Relaxed crystal structures

K4BaSi3O9 (Ama2), relaxed in r2SCAN:
{"group": "Ama2", "cell": {"a": 11.142, "b": 8.117, "c": 11.973}, "sites": [["K", "4a", 0, 0, 0], ["K", "4a", 0, 0, 0.4725], ["K", "4b", 0.25, 0.0496, 0.6876], ["K", "4b", 0.25, 0.2422, 0.9696], ["Ba", "4b", 0.25, 0.0032, 0.2255], ["Si", "4b", 0.25, 0.2725, 0.4273], ["Si", "8c", 0.0267, 0.3028, 0.2459], ["O", "4a", 0, 0, 0.7171], ["O", "4b", 0.25, 0.0814, 0.4618], ["O", "4b", 0.25, 0.4079, 0.5235], ["O", "8c", 0.0856, 0.2248, 0.1362], ["O", "8c", 0.0923, 0.2781, 0.7971], ["O", "8c", 0.132, 0.3067, 0.3451]]}

K4SrSi3O9 (Ama2), relaxed in r2SCAN:
{"group": "Ama2", "cell": {"a": 10.998, "b": 7.944, "c": 11.92}, "sites": [["K", "4a", 0, 0, 0], ["K", "4a", 0, 0, 0.4443], ["K", "4b", 0.25, 0.0538, 0.6568], ["K", "4b", 0.25, 0.2234, 0.9493], ["Sr", "4b", 0.25, -0.0098, 0.21], ["Si", "4b", 0.25, 0.2757, 0.4091], ["Si", "8c", 0.0311, 0.3056, 0.2307], ["O", "4a", 0, 0, 0.685], ["O", "4b", 0.25, 0.0738, 0.4195], ["O", "4b", 0.25, 0.378, 0.5241], ["O", "8c", 0.1026, 0.2134, 0.1316], ["O", "8c", 0.0903, 0.2802, 0.7782], ["O", "8c", 0.1289, 0.3382, 0.3363]]}

Na5TaSi2O9 (P4mm), relaxed in r2SCAN:
{"group": "P4mm", "cell": {"a": 6.796, "c": 4.825}, "sites": [["Na", "1a", 0, 0, 0], ["Na", "4d", 0.2562, 0.2562, 0.409], ["Ta", "1b", 0.5, 0.5, 0.8618], ["Si", "2c", 0.5, 0, 0.9616], ["O", "1b", 0.5, 0.5, 0.2333], ["O", "4e", 0.3049, 0, 0.1392], ["O", "4f", 0.2116, 0.5, 0.7636]]}

Li5TaSi2O9 (P4mm), relaxed in r2SCAN:
{"group": "P4mm", "cell": {"a": 6.609, "c": 4.153}, "sites": [["Li", "1a", 0, 0, 0], ["Li", "4d", 0.2443, 0.2443, 0.3129], ["Ta", "1b", 0.5, 0.5, 0.7294], ["Si", "2c", 0.5, 0, 0.8804], ["O", "1b", 0.5, 0.5, 0.1711], ["O", "4e", 0.295, 0, 0.0839], ["O", "4f", 0.2058, 0.5, 0.644]]}

Li4Si2B2O9 (P1), relaxed in r2SCAN:
{"group": "P1", "cell": {"a": 4.315, "b": 4.671, "c": 8.587, "alpha": 97.57, "beta": 90.04, "gamma": 62.63}, "sites": [["Si", "1a", 0, 0, 0], ["B", "1a", 0.6531, 0.6659, 0.1138], ["Li", "1a", 0.0145, -0.0421, 0.3139], ["B", "1a", 0.6751, 0.6446, 0.4093], ["Si", "1a", 0.3501, 0.3154, 0.5238], ["Li", "1a", -0.0113, -0.0132, 0.6476], ["Li", "1a", 0.6369, 0.6526, 0.7727], ["Li", "1a", 0.3195, 0.3278, 0.891], ["O", "1a", 0.286, 0.9207, 0.1329], ["O", "1a", 0.8146, 0.6657, 0.2624], ["O", "1a", 0.5879, 0.3742, 0.3957], ["O", "1a", 0.349, 0.9617, 0.4715], ["O", "1a", 0.9389, 0.6027, 0.5345], ["O", "1a", 0.5134, 0.3212, 0.6902], ["O", "1a", 0.1832, -0.0099, 0.8368], ["O", "1a", 0.8568, 0.7249, 0.9847], ["O", "1a", 0.6593, 0.3526, 0.0518]]}

Li5VSi2O9 (P1), relaxed in r2SCAN:
{"group": "P1", "cell": {"a": 4.456, "b": 5.037, "c": 9.266, "alpha": 101.06, "beta": 89.63, "gamma": 64.31}, "sites": [["Si", "1a", 0, 0, 0], ["Si", "1a", 0.6565, 0.6771, 0.1177], ["Li", "1a", -0.03, -0.0108, 0.3468], ["Li", "1a", 0.6495, 0.6676, 0.4404], ["V", "1a", 0.3074, 0.3342, 0.5618], ["Li", "1a", -0.0316, 0.0075, 0.673], ["Li", "1a", 0.6127, 0.6758, 0.7587], ["Li", "1a", 0.3119, 0.3235, 0.89], ["O", "1a", 0.2566, 0.9184, 0.1289], ["O", "1a", 0.8205, 0.7003, 0.264], ["O", "1a", 0.5403, 0.3417, 0.4221], ["O", "1a", 0.2366, 0.0226, 0.5156], ["O", "1a", 0.9254, 0.6469, 0.6055], ["O", "1a", 0.5229, 0.3275, 0.7187], ["O", "1a", 0.1922, 0.9941, 0.8541], ["O", "1a", 0.8533, 0.742, 0.9798], ["O", "1a", 0.6769, 0.3363, 0.0506]]}

Li5NbSi2O9 (P1), relaxed in r2SCAN:
{"group": "P1", "cell": {"a": 4.551, "b": 5.07, "c": 9.3, "alpha": 99.72, "beta": 89.44, "gamma": 63.99}, "sites": [["Si", "1a", 0, 0, 0], ["Si", "1a", 0.6569, 0.6755, 0.1163], ["Li", "1a", -0.0382, -0.0192, 0.3428], ["Li", "1a", 0.6288, 0.6691, 0.4346], ["Nb", "1a", 0.2944, 0.3365, 0.5576], ["Li", "1a", -0.0494, 0.0107, 0.6778], ["Li", "1a", 0.599, 0.6858, 0.7624], ["Li", "1a", 0.3186, 0.32, 0.8962], ["O", "1a", 0.2606, 0.9069, 0.1251], ["O", "1a", 0.8147, 0.6989, 0.2624], ["O", "1a", 0.5489, 0.3348, 0.4066], ["O", "1a", 0.2163, 0.005, 0.5132], ["O", "1a", 0.8856, 0.6687, 0.6046], ["O", "1a", 0.5185, 0.3373, 0.7267], ["O", "1a", 0.1848, 0.9998, 0.8543], ["O", "1a", 0.8474, 0.7509, 0.9811], ["O", "1a", 0.6872, 0.3355, 0.0511]]}

Li4Ga2Si2O9 (P1), relaxed in r2SCAN:
{"group": "P1", "cell": {"a": 4.41, "b": 5.103, "c": 9.301, "alpha": 101.62, "beta": 90.01, "gamma": 64.55}, "sites": [["Si", "1a", 0, 0, 0], ["Ga", "1a", 0.6577, 0.6729, 0.1198], ["Li", "1a", -0.0367, 0.0311, 0.3302], ["Ga", "1a", 0.6538, 0.6872, 0.4572], ["Si", "1a", 0.3281, 0.351, 0.5734], ["Li", "1a", -0.0205, 0.0238, 0.686], ["Li", "1a", 0.6431, 0.6704, 0.7902], ["Li", "1a", 0.326, 0.3281, 0.8965], ["O", "1a", 0.2168, 0.9606, 0.1436], ["O", "1a", 0.8432, 0.7069, 0.2917], ["O", "1a", 0.5427, 0.3755, 0.4368], ["O", "1a", 0.268, 0.0476, 0.5209], ["O", "1a", 0.9493, 0.6392, 0.6056], ["O", "1a", 0.5292, 0.3396, 0.717], ["O", "1a", 0.2101, -0.0027, 0.8585], ["O", "1a", 0.8955, 0.7184, 0.9659], ["O", "1a", 0.6534, 0.3111, 0.0446]]}

Li4Sc2Si2O9 (P1), relaxed in r2SCAN:
{"group": "P1", "cell": {"a": 4.532, "b": 5.264, "c": 9.869, "alpha": 100.11, "beta": 86.91, "gamma": 63.88}, "sites": [["Si", "1a", 0, 0, 0], ["Sc", "1a", 0.6479, 0.6745, 0.1221], ["Li", "1a", -0.1209, 0.0606, 0.3098], ["Sc", "1a", 0.7021, 0.6922, 0.4824], ["Si", "1a", 0.3726, 0.3606, 0.6043], ["Li", "1a", 0.0147, 0.0368, 0.7079], ["Li", "1a", 0.6698, 0.6832, 0.8023], ["Li", "1a", 0.3452, 0.3295, 0.9003], ["O", "1a", 0.1778, 0.9729, 0.1418], ["O", "1a", 0.8091, 0.7288, 0.2978], ["O", "1a", 0.5852, 0.3663, 0.4641], ["O", "1a", 0.3177, 0.0693, 0.5696], ["O", "1a", 1.0066, 0.6498, 0.6301], ["O", "1a", 0.5707, 0.3595, 0.7347], ["O", "1a", 0.2306, 0.0073, 0.8729], ["O", "1a", 0.9174, 0.7203, 0.9659], ["O", "1a", 0.6489, 0.3001, 0.0422]]}

K4Sc2Si2O9 (C2), relaxed in r2SCAN:
{"group": "C2", "cell": {"a": 9.447, "b": 5.6, "c": 11.352, "beta": 90.52}, "sites": [["Sc", "4c", 0.01, 0, 0.1639], ["Si", "4c", 0.3449, 0.0045, 0.2511], ["K", "4c", 0.1663, 0.4886, 0.0546], ["K", "4c", 0.1685, 0.5131, 0.3996], ["O", "2a", 0, 0.1041, 0], ["O", "4c", 0.9736, 0.3056, 0.2439], ["O", "4c", 0.8822, 0.7187, 0.1546], ["O", "4c", 0.2024, 0.8711, 0.1948], ["O", "4c", 0.3257, 0.1086, 0.3797]]}

Li2Ca4Si2O9 (I-42m), relaxed in r2SCAN:
{"group": "I-42m", "cell": {"a": 4.999, "c": 16.336}, "sites": [["Li", "4d", 0, 0.5, 0.25], ["Ca", "4c", 0, 0.5, 0], ["Ca", "4e", 0, 0, 0.149], ["Si", "4e", 0, 0, 0.3491], ["O", "2a", 0, 0, 0], ["O", "8i", 0.1883, 0.1883, 0.4067], ["O", "8i", 0.1924, 0.1924, 0.7065]]}
